Relaxed structures: amorphous Si0.9Ca0.1O1.9 on GaN

The learned potential PET-MAD made the insulator by melting and quenching. DFT then relaxed each cell, the stacks only partly.

A periodic stack with two interfaces, and hydrogen caps where the channel is cut (Ca4Ga120H18N120O87Si37), relaxed in r2SCAN:
386
Lattice="9.5674 5.5237 0 -9.5674 5.5237 0 0 0 46.517" pbc="T T T"
Ga -1.583 2.714 0.044
Ga 6.371 5.504 0.023
Ga 9.53 5.502 0.004
Ga -4.703 2.869 0.082
Ga -3.272 5.361 0.06
Ga -0.013 5.49 0.107
Ga -6.411 5.572 0.146
Ga -4.832 8.238 0.186
N -3.199 7.296 0.497
N 3.228 7.39 0.502
N 1.646 4.586 0.591
N 4.733 4.585 0.568
N -1.62 10.073 0.63
N 1.577 10.102 0.615
N -0.02 1.807 0.691
N 3.111 1.904 0.708
N -1.631 4.567 0.7
N -0.005 7.343 0.657
N 6.36 7.337 0.677
N -4.875 4.634 0.816
Ga 1.617 4.593 2.546
Ga 3.19 7.366 2.525
Ga -3.187 1.839 2.608
Ga 0.002 1.839 2.602
Ga 3.166 1.854 2.633
Ga -1.596 4.595 2.619
Ga 4.766 4.617 2.567
Ga -3.174 7.353 2.567
Ga 0.001 7.366 2.584
Ga -1.594 10.119 2.573
Ga 1.588 10.116 2.575
Ga -4.794 4.605 2.689
N 0 0 3.237
N -4.784 2.762 3.237
N -1.595 2.762 3.237
N 1.595 2.762 3.237
N 4.784 2.762 3.237
N -6.378 5.524 3.237
N -3.189 5.524 3.237
N 0 5.524 3.237
N 3.189 5.524 3.237
N 6.378 5.524 3.237
N -1.595 8.286 3.237
N 1.595 8.286 3.237
Ga 0 0 5.194
Ga -4.784 2.762 5.194
Ga -1.595 2.762 5.194
Ga 1.595 2.762 5.194
Ga 4.784 2.762 5.194
Ga -6.378 5.524 5.194
Ga -3.189 5.524 5.194
Ga 0 5.524 5.194
Ga 3.189 5.524 5.194
Ga 6.378 5.524 5.194
Ga -1.595 8.286 5.194
Ga 1.595 8.286 5.194
N -3.189 1.841 5.834
N 0 1.841 5.834
N 3.189 1.841 5.834
N -7.973 4.603 5.834
N -4.784 4.603 5.834
N -1.595 4.603 5.834
N 1.595 4.603 5.834
N 4.784 4.603 5.834
N 7.973 4.603 5.834
N -3.189 7.365 5.834
N 0 7.365 5.834
N 3.189 7.365 5.834
Ga -3.189 1.841 7.792
Ga 0 1.841 7.792
Ga 3.189 1.841 7.792
Ga -7.973 4.603 7.792
Ga -4.784 4.603 7.792
Ga -1.595 4.603 7.792
Ga 1.595 4.603 7.792
Ga 4.784 4.603 7.792
Ga 7.973 4.603 7.792
Ga -3.189 7.365 7.792
Ga 0 7.365 7.792
Ga 3.189 7.365 7.792
N 0 0 8.432
N -4.784 2.762 8.432
N -1.595 2.762 8.432
N 1.595 2.762 8.432
N 4.784 2.762 8.432
N -6.378 5.524 8.432
N -3.189 5.524 8.432
N 0 5.524 8.432
N 3.189 5.524 8.432
N 6.378 5.524 8.432
N -1.595 8.286 8.432
N 1.595 8.286 8.432
Ga 0 0 10.389
Ga -4.784 2.762 10.389
Ga -1.595 2.762 10.389
Ga 1.595 2.762 10.389
Ga 4.784 2.762 10.389
Ga -6.378 5.524 10.389
Ga -3.189 5.524 10.389
Ga 0 5.524 10.389
Ga 3.189 5.524 10.389
Ga 6.378 5.524 10.389
Ga -1.595 8.286 10.389
Ga 1.595 8.286 10.389
N -3.189 1.841 11.029
N 0 1.841 11.029
N 3.189 1.841 11.029
N -7.973 4.603 11.029
N -4.784 4.603 11.029
N -1.595 4.603 11.029
N 1.595 4.603 11.029
N 4.784 4.603 11.029
N 7.973 4.603 11.029
N -3.189 7.365 11.029
N 0 7.365 11.029
N 3.189 7.365 11.029
H -3.189 1.841 12.049
H 0 1.841 12.049
H 3.189 1.841 12.049
H -7.973 4.603 12.049
H -1.595 4.603 12.049
H 4.784 4.603 12.049
H -3.189 7.365 12.049
H 0 7.365 12.049
H 3.189 7.365 12.049
H -3.189 1.841 16.009
H 0 1.841 16.009
H 3.189 1.841 16.009
H -7.973 4.603 16.009
H -1.595 4.603 16.009
H 4.784 4.603 16.009
H -3.189 7.365 16.009
H 0 7.365 16.009
H 3.189 7.365 16.009
N -3.189 1.841 17.029
N 0 1.841 17.029
N 3.189 1.841 17.029
N -7.973 4.603 17.029
N -4.784 4.603 17.029
N -1.595 4.603 17.029
N 1.595 4.603 17.029
N 4.784 4.603 17.029
N 7.973 4.603 17.029
N -3.189 7.365 17.029
N 0 7.365 17.029
N 3.189 7.365 17.029
Ga 0 0 17.669
Ga -4.784 2.762 17.669
Ga -1.595 2.762 17.669
Ga 1.595 2.762 17.669
Ga 4.784 2.762 17.669
Ga -6.378 5.524 17.669
Ga -3.189 5.524 17.669
Ga 0 5.524 17.669
Ga 3.189 5.524 17.669
Ga 6.378 5.524 17.669
Ga -1.595 8.286 17.669
Ga 1.595 8.286 17.669
N 0 0 19.626
N -4.784 2.762 19.626
N -1.595 2.762 19.626
N 1.595 2.762 19.626
N 4.784 2.762 19.626
N -6.378 5.524 19.626
N -3.189 5.524 19.626
N 0 5.524 19.626
N 3.189 5.524 19.626
N 6.378 5.524 19.626
N -1.595 8.286 19.626
N 1.595 8.286 19.626
Ga -3.189 1.841 20.266
Ga 0 1.841 20.266
Ga 3.189 1.841 20.266
Ga -7.973 4.603 20.266
Ga -4.784 4.603 20.266
Ga -1.595 4.603 20.266
Ga 1.595 4.603 20.266
Ga 4.784 4.603 20.266
Ga 7.973 4.603 20.266
Ga -3.189 7.365 20.266
Ga 0 7.365 20.266
Ga 3.189 7.365 20.266
N -3.189 1.841 22.223
N 0 1.841 22.223
N 3.189 1.841 22.223
N -7.973 4.603 22.223
N -4.784 4.603 22.223
N -1.595 4.603 22.223
N 1.595 4.603 22.223
N 4.784 4.603 22.223
N 7.973 4.603 22.223
N -3.189 7.365 22.223
N 0 7.365 22.223
N 3.189 7.365 22.223
Ga 0 0 22.863
Ga -4.784 2.762 22.863
Ga -1.595 2.762 22.863
Ga 1.595 2.762 22.863
Ga 4.784 2.762 22.863
Ga -6.378 5.524 22.863
Ga -3.189 5.524 22.863
Ga 0 5.524 22.863
Ga 3.189 5.524 22.863
Ga 6.378 5.524 22.863
Ga -1.595 8.286 22.863
Ga 1.595 8.286 22.863
N 0 0 24.82
N -4.784 2.762 24.82
N -1.595 2.762 24.82
N 1.595 2.762 24.82
N 4.784 2.762 24.82
N -6.378 5.524 24.82
N -3.189 5.524 24.82
N 0 5.524 24.82
N 3.189 5.524 24.82
N 6.378 5.524 24.82
N -1.595 8.286 24.82
N 1.595 8.286 24.82
Ga -3.19 1.859 25.424
Ga -4.783 4.605 25.431
Ga 4.788 4.622 25.441
Ga -3.172 7.366 25.431
Ga -1.595 10.113 25.43
Ga -0.002 1.838 25.457
Ga 3.173 1.836 25.47
Ga -1.582 4.626 25.464
Ga 1.589 4.614 25.523
Ga -0.003 7.37 25.513
Ga 3.2 7.352 25.521
Ga 1.608 10.117 25.469
N -3.181 1.907 27.33
N -4.776 4.639 27.32
N -1.587 10.097 27.338
N 0 1.814 27.395
N -7.909 4.582 27.429
N 4.849 4.63 27.413
N -1.546 4.705 27.394
N -3.169 7.405 27.372
N 3.177 1.867 27.501
N 1.602 4.624 27.507
N 3.243 7.3 27.524
N 0.002 7.417 27.479
Ga 4.812 2.78 27.825
Ga 6.462 5.602 27.939
Ga 0.017 10.991 27.933
Ga -1.606 2.825 27.957
Ga -3.175 5.557 27.988
Ga -4.732 2.814 28.052
Ga 1.541 2.776 28.132
Ga -6.326 5.509 28.07
Ga -1.612 8.318 28.136
Ga 1.643 8.264 28.107
Ga 3.25 5.425 28.205
Ga 0.017 5.594 28.212
O 6.913 6 29.65
O -1.383 3.288 29.679
O -3.543 5.814 29.741
O -0.115 10.493 29.724
O -4.423 3.269 29.772
O 1.231 2.682 29.934
O 3.572 4.644 29.893
O -6.149 5.283 29.931
O -1.959 8.239 29.944
O 0.287 5.996 30.028
O 1.801 8.173 29.963
Si -4.596 4.766 30.345
Si 8.176 5.622 30.531
Si -0.216 2.799 30.624
Si 1.079 7.064 30.918
O -0.581 1.307 31.247
O 5.369 3.22 31.272
Ca -7.913 4.68 31.287
Si -2.578 8.697 31.344
Si 4.053 4.183 31.358
O 7.637 4.648 31.696
O -0.361 3.61 32.034
O -4.461 4.824 31.97
O 2.04 6.298 32.007
O 0.397 8.172 31.99
O 3.993 8.025 32.069
O 2.907 3.386 32.228
O 4.464 5.431 32.332
Si 3.467 6.645 32.686
O -2.031 7.965 32.743
Si -5.277 3.847 32.949
Si -0.475 2.656 33.325
O -6.716 4.443 33.335
Si -0.564 8.424 33.267
O 1.031 1.99 33.523
O -1.484 1.419 33.638
Si 2.346 2.95 33.662
O -0.168 10 33.736
O -4.375 3.327 34.229
O 3.467 6.894 34.329
Si 8.417 5.597 34.446
O 3.49 2.159 34.488
O -0.822 3.738 34.499
O 1.778 4.155 34.65
O 7.066 4.74 34.645
O -0.042 7.663 34.613
Si 4.657 7.649 35.175
Ca 1.967 9.68 35.367
Si 0.367 4.184 35.469
O 4.501 4.292 35.595
O 5.756 6.608 35.736
Si 4.175 2.697 35.84
Si 5.94 5.008 35.784
O -0.383 0.531 35.852
O -3.948 7.561 36.135
O 0.156 5.599 36.182
Si -0.081 7.19 36.172
O 4.041 8.344 36.494
O -6.575 5.492 36.599
O 0.352 3.082 36.687
O -1.47 7.576 36.854
O 1.069 8.013 36.994
Si -0.151 1.564 37.121
O 3.202 2.522 37.144
O 6.619 4.321 37.092
Si -2.901 8.205 37.202
Si -6.784 6.492 37.784
O 1.091 1.108 38.045
O -1.48 1.674 38.006
Si -5.129 3.019 38.074
O -4.42 4.434 38.416
Ca 1.908 3.98 38.485
O 1.747 6.058 38.602
O 5.525 7.405 38.57
Si 1.629 7.611 38.582
O -3.36 7.874 38.669
O 3.013 8.422 38.793
Si -2.534 2.052 39.192
O -6.255 6.374 39.254
O -2.352 3.594 39.661
O 0.641 8.294 39.662
Si -3.678 4.535 39.876
Si -3.139 7.564 40.224
O 1.544 3.109 40.41
O -3.184 5.965 40.364
O 7.295 6.686 40.505
O -0.406 10.474 40.549
Ca -7.916 6.373 40.633
O -1.711 8.102 40.709
Si -0.294 8.842 40.846
O -4.697 3.846 40.929
O -4.304 8.35 41.01
Si 8.208 5.864 41.557
Si 1.798 3.854 41.804
O 2.35 5.362 41.789
O 3.465 7.484 42.241
Si -5.024 3.122 42.335
O -0.303 1.236 42.419
Si -5.002 8.091 42.446
O 0.253 8.87 42.356
O 3.022 3.025 42.526
O 7.353 4.869 42.459
O 4.866 5.386 42.465
O 0.39 3.915 42.572
O -5.035 6.486 42.592
Si 3.409 5.987 42.852
O -0.151 6.519 42.905
O -3.63 2.592 42.975
O -7.588 5.931 42.962
O -2.01 4.656 43.256
O -5.735 4.131 43.351
Si 6.031 4.77 43.397
Si -0.423 5.023 43.421
Si -6.068 5.673 43.526
O 5.493 3.22 43.624
Si 0.032 7.944 43.7
Si 0.652 1.031 43.796
Si -2.688 3.397 44.017
O 3.145 5.718 44.426
O 1.346 8.081 44.625
O -1.307 8.195 44.59
O 1.268 2.238 44.66
O -1.618 2.463 44.746
O 0.005 10.943 44.712
O 6.245 5.529 44.757
O 0.016 4.944 44.937
O -5.836 6.121 45.026
O -3.674 3.988 45.21
Ga 3.166 5.555 46.275
Ga 1.499 2.741 46.414
Ga -1.556 8.256 46.394
Ga 1.565 8.265 46.417

A periodic stack with two interfaces, and hydrogen caps where the channel is cut (Ca4Ga120H18N120O87Si37), relaxed in r2SCAN:
386
Lattice="9.5674 5.5237 0 -9.5674 5.5237 0 0 0 46.5156" pbc="T T T"
Ga -0.019 5.554 -0.003
Ga 3.171 5.567 0.012
Ga -1.625 8.268 0
Ga -4.817 2.786 0.071
Ga -3.199 5.526 0.09
Ga 0.021 0.038 0.174
Ga -1.617 2.777 0.235
N 7.938 4.636 0.545
N 3.173 1.86 0.569
N 1.579 4.621 0.6
N 4.766 4.625 0.644
N -3.245 7.372 0.64
N 0.012 7.398 0.612
N 0.012 1.883 0.699
N -4.768 4.608 0.701
N -1.6 4.634 0.712
N -7.923 4.683 0.661
N 3.119 7.413 0.668
N 6.363 7.373 0.681
Ga 3.19 1.841 2.546
Ga 0.013 1.851 2.64
Ga -7.95 4.607 2.602
Ga -4.786 4.603 2.619
Ga -1.595 4.617 2.642
Ga 1.596 4.605 2.572
Ga 4.782 4.603 2.574
Ga 7.953 4.606 2.565
Ga -3.206 7.369 2.589
Ga 0.01 7.371 2.573
Ga 3.172 7.37 2.594
Ga 6.366 7.356 2.617
N 0 0 3.237
N -4.784 2.762 3.237
N -1.595 2.762 3.237
N 1.595 2.762 3.237
N 4.784 2.762 3.237
N -6.378 5.524 3.237
N -3.189 5.524 3.237
N 0 5.524 3.237
N 3.189 5.524 3.237
N 6.378 5.524 3.237
N -1.595 8.286 3.237
N 1.595 8.286 3.237
Ga 0 0 5.194
Ga -4.784 2.762 5.194
Ga -1.595 2.762 5.194
Ga 1.595 2.762 5.194
Ga 4.784 2.762 5.194
Ga -6.378 5.524 5.194
Ga -3.189 5.524 5.194
Ga 0 5.524 5.194
Ga 3.189 5.524 5.194
Ga 6.378 5.524 5.194
Ga -1.595 8.286 5.194
Ga 1.595 8.286 5.194
N -3.189 1.841 5.835
N 0 1.841 5.835
N 3.189 1.841 5.835
N -7.973 4.603 5.835
N -4.784 4.603 5.835
N -1.595 4.603 5.835
N 1.595 4.603 5.835
N 4.784 4.603 5.835
N 7.973 4.603 5.835
N -3.189 7.365 5.835
N 0 7.365 5.835
N 3.189 7.365 5.835
Ga -3.189 1.841 7.792
Ga 0 1.841 7.792
Ga 3.189 1.841 7.792
Ga -7.973 4.603 7.792
Ga -4.784 4.603 7.792
Ga -1.595 4.603 7.792
Ga 1.595 4.603 7.792
Ga 4.784 4.603 7.792
Ga 7.973 4.603 7.792
Ga -3.189 7.365 7.792
Ga 0 7.365 7.792
Ga 3.189 7.365 7.792
N 0 0 8.432
N -4.784 2.762 8.432
N -1.595 2.762 8.432
N 1.595 2.762 8.432
N 4.784 2.762 8.432
N -6.378 5.524 8.432
N -3.189 5.524 8.432
N 0 5.524 8.432
N 3.189 5.524 8.432
N 6.378 5.524 8.432
N -1.595 8.286 8.432
N 1.595 8.286 8.432
Ga 0 0 10.389
Ga -4.784 2.762 10.389
Ga -1.595 2.762 10.389
Ga 1.595 2.762 10.389
Ga 4.784 2.762 10.389
Ga -6.378 5.524 10.389
Ga -3.189 5.524 10.389
Ga 0 5.524 10.389
Ga 3.189 5.524 10.389
Ga 6.378 5.524 10.389
Ga -1.595 8.286 10.389
Ga 1.595 8.286 10.389
N -3.189 1.841 11.029
N 0 1.841 11.029
N 3.189 1.841 11.029
N -7.973 4.603 11.029
N -4.784 4.603 11.029
N -1.595 4.603 11.029
N 1.595 4.603 11.029
N 4.784 4.603 11.029
N 7.973 4.603 11.029
N -3.189 7.365 11.029
N 0 7.365 11.029
N 3.189 7.365 11.029
H -3.189 1.841 12.049
H 0 1.841 12.049
H 3.189 1.841 12.049
H -7.973 4.603 12.049
H -1.595 4.603 12.049
H 4.784 4.603 12.049
H -3.189 7.365 12.049
H 0 7.365 12.049
H 3.189 7.365 12.049
H -3.189 1.841 16.009
H 0 1.841 16.009
H 3.189 1.841 16.009
H -7.973 4.603 16.009
H -1.595 4.603 16.009
H 4.784 4.603 16.009
H -3.189 7.365 16.009
H 0 7.365 16.009
H 3.189 7.365 16.009
N -3.189 1.841 17.029
N 0 1.841 17.029
N 3.189 1.841 17.029
N -7.973 4.603 17.029
N -4.784 4.603 17.029
N -1.595 4.603 17.029
N 1.595 4.603 17.029
N 4.784 4.603 17.029
N 7.973 4.603 17.029
N -3.189 7.365 17.029
N 0 7.365 17.029
N 3.189 7.365 17.029
Ga 0 0 17.669
Ga -4.784 2.762 17.669
Ga -1.595 2.762 17.669
Ga 1.595 2.762 17.669
Ga 4.784 2.762 17.669
Ga -6.378 5.524 17.669
Ga -3.189 5.524 17.669
Ga 0 5.524 17.669
Ga 3.189 5.524 17.669
Ga 6.378 5.524 17.669
Ga -1.595 8.286 17.669
Ga 1.595 8.286 17.669
N 0 0 19.626
N -4.784 2.762 19.626
N -1.595 2.762 19.626
N 1.595 2.762 19.626
N 4.784 2.762 19.626
N -6.378 5.524 19.626
N -3.189 5.524 19.626
N 0 5.524 19.626
N 3.189 5.524 19.626
N 6.378 5.524 19.626
N -1.595 8.286 19.626
N 1.595 8.286 19.626
Ga -3.189 1.841 20.266
Ga 0 1.841 20.266
Ga 3.189 1.841 20.266
Ga -7.973 4.603 20.266
Ga -4.784 4.603 20.266
Ga -1.595 4.603 20.266
Ga 1.595 4.603 20.266
Ga 4.784 4.603 20.266
Ga 7.973 4.603 20.266
Ga -3.189 7.365 20.266
Ga 0 7.365 20.266
Ga 3.189 7.365 20.266
N -3.189 1.841 22.223
N 0 1.841 22.223
N 3.189 1.841 22.223
N -7.973 4.603 22.223
N -4.784 4.603 22.223
N -1.595 4.603 22.223
N 1.595 4.603 22.223
N 4.784 4.603 22.223
N 7.973 4.603 22.223
N -3.189 7.365 22.223
N 0 7.365 22.223
N 3.189 7.365 22.223
Ga 0 0 22.863
Ga -4.784 2.762 22.863
Ga -1.595 2.762 22.863
Ga 1.595 2.762 22.863
Ga 4.784 2.762 22.863
Ga -6.378 5.524 22.863
Ga -3.189 5.524 22.863
Ga 0 5.524 22.863
Ga 3.189 5.524 22.863
Ga 6.378 5.524 22.863
Ga -1.595 8.286 22.863
Ga 1.595 8.286 22.863
N 0 0 24.82
N -4.784 2.762 24.82
N -1.595 2.762 24.82
N 1.595 2.762 24.82
N 4.784 2.762 24.82
N -6.378 5.524 24.82
N -3.189 5.524 24.82
N 0 5.524 24.82
N 3.189 5.524 24.82
N 6.378 5.524 24.82
N -1.595 8.286 24.82
N 1.595 8.286 24.82
Ga 0.006 1.829 25.429
Ga 3.175 1.833 25.436
Ga -7.961 4.608 25.412
Ga 1.595 4.586 25.437
Ga 3.182 7.364 25.441
Ga -1.588 10.129 25.386
Ga -3.18 1.842 25.538
Ga -1.597 4.614 25.491
Ga 4.782 4.597 25.467
Ga -3.177 7.346 25.478
Ga 0.003 7.391 25.507
Ga -4.784 4.611 25.595
N -0.008 1.734 27.332
N 1.606 4.534 27.331
N -7.936 4.606 27.281
N -6.379 7.338 27.315
N -1.587 10.128 27.264
N -3.139 7.303 27.43
N 3.164 7.307 27.356
N -1.556 4.63 27.461
N 4.795 4.566 27.482
N -0.001 7.466 27.525
N -3.122 1.814 27.673
N -4.757 4.58 27.705
Ga 3.151 5.47 27.934
Ga -4.782 8.166 27.948
Ga 0.02 10.947 27.933
Ga -1.389 2.81 28.047
Ga 0.079 5.572 28.015
Ga 1.568 2.588 28.096
Ga 6.448 5.386 28.051
Ga -1.658 8.388 28.05
Ga 1.677 8.387 28.053
Ga -6.49 5.55 28.19
Ga 4.701 8.146 28.244
Ga -3.09 5.535 28.31
O 0.179 3.313 29.416
O -7.612 6.514 29.468
O 2.64 9.153 29.543
O -2.643 9.338 29.479
O 0.865 5.812 29.69
O -4.999 7.544 29.676
O -0.014 10.36 29.667
O 2.704 3.917 29.797
O 4.177 7.188 29.837
O -2.349 5.628 30.07
Si 1.118 4.342 30.251
Si -8.586 5.732 30.594
Si 3.851 3.043 30.654
Si 3.201 8.18 30.728
Si -3.077 9.142 31.044
O 4.945 4.139 31.141
O -0.016 1.388 31.211
Si -2.12 6.302 31.537
O 1.916 7.607 31.54
O -3.026 7.639 31.601
O 1.171 4.175 31.845
O -7.794 5.062 31.773
O -0.598 6.846 31.817
O -5.341 3.193 31.907
O 3.133 2.408 31.954
O 7.376 4.515 32.035
O 6.023 6.697 32.404
O -1.305 3.169 32.648
Si 0.716 7.356 32.589
Si -0.354 1.875 32.687
Si 2.106 3.29 32.846
O -2.501 5.389 32.846
Si 4.991 7.791 33.006
Si 6.983 5.615 33.133
O -1.149 0.752 33.535
O 1.078 2.19 33.477
O 1.275 6.221 33.602
O 0.403 8.606 33.623
Si -2.245 4.014 33.666
O 2.948 4.289 33.783
Ca -7.193 5.509 33.77
O 3.858 6.929 33.794
O -3.681 3.271 33.918
Si 2.729 5.848 34.201
O 6.257 5.023 34.467
O -5.854 6.592 35.033
O -1.458 4.083 35.098
Si 0.037 8.884 35.192
O 0.653 10.432 35.433
O -1.536 8.975 35.528
O 2.581 5.909 35.794
Si 7.035 4.696 35.869
O 0.26 2.195 36.007
O 7.921 6.018 36.143
O 0.613 7.658 36.101
Si -0.063 0.616 36.381
Si -0.549 3.585 36.361
Si -5.517 6.312 36.538
O -4.781 4.818 36.728
Si 1.281 6.287 36.663
O 0.357 4.922 36.773
O 6.183 4.483 37.209
O -4.486 7.296 37.345
O -6.855 6.225 37.497
O -1.388 3.232 37.696
O 0.265 0.196 37.88
O 4.544 6.314 37.866
O 1.904 6.553 38.149
Si -4.897 4.23 38.226
O 3.386 8.745 38.168
Si 5.797 5.457 38.464
Si 1.558 0.906 38.639
Si 3.375 7.176 38.562
O -3.661 3.345 38.793
O 7.011 6.502 38.812
Si -2.271 2.559 38.876
O 1.158 2.38 38.956
Si -4.397 7.077 38.963
O -4.856 5.474 39.275
Ca 0.98 4.482 39.378
O 3.976 2.445 39.625
O -3.042 7.248 39.724
O 5.426 4.621 39.79
O -7.732 5.457 39.935
O 3.702 7.11 40.115
O -0.321 6.16 40.183
O -1.607 2.973 40.325
Si 4.127 3.829 40.426
O 2.861 4.753 40.441
O 0.464 8.827 40.781
Ca -2.881 5.487 40.955
Si 1.638 9.927 41.101
Si 0.167 7.253 41.196
O 0.705 3.727 41.538
O 2.956 9.075 41.493
Si 3.15 7.486 41.558
Si -0.712 3.112 41.67
O 1.658 6.846 41.91
O 4.141 3.41 42.064
O -0.958 7.26 42.403
O -4.243 4.201 42.475
O -8.152 5.205 42.533
O -0.571 1.782 42.633
O -1.588 4.198 42.598
O 4.188 6.775 42.586
Ca 2.256 4.663 42.732
O -3.048 8.911 42.771
O -4.219 6.661 42.942
Si -4.452 8.253 43.165
Si -1.643 8.392 43.323
O -0.793 9.742 43.314
Si -4.539 5.192 43.625
Si 0.662 10.124 43.803
Si -0.034 1.964 44.129
Si -1.591 4.437 44.175
Si 4.54 6.662 44.171
O 1.271 2.786 44.583
O 4.544 3.009 44.639
O 5.891 5.871 44.631
O -3.058 5 44.723
O -0.346 5.269 44.721
O -5.733 5.421 44.689
O 3.225 5.794 44.709
O 1.319 9.01 44.732
O 0.216 0.44 44.775
O -1.354 2.835 44.818
O -1.828 7.807 44.801
O 4.583 8.146 44.803
Ga 4.76 2.809 46.429
Ga -6.29 5.535 46.434
Ga 6.298 5.574 46.397
Ga 1.598 2.797 46.46
Ga 1.579 8.385 46.461
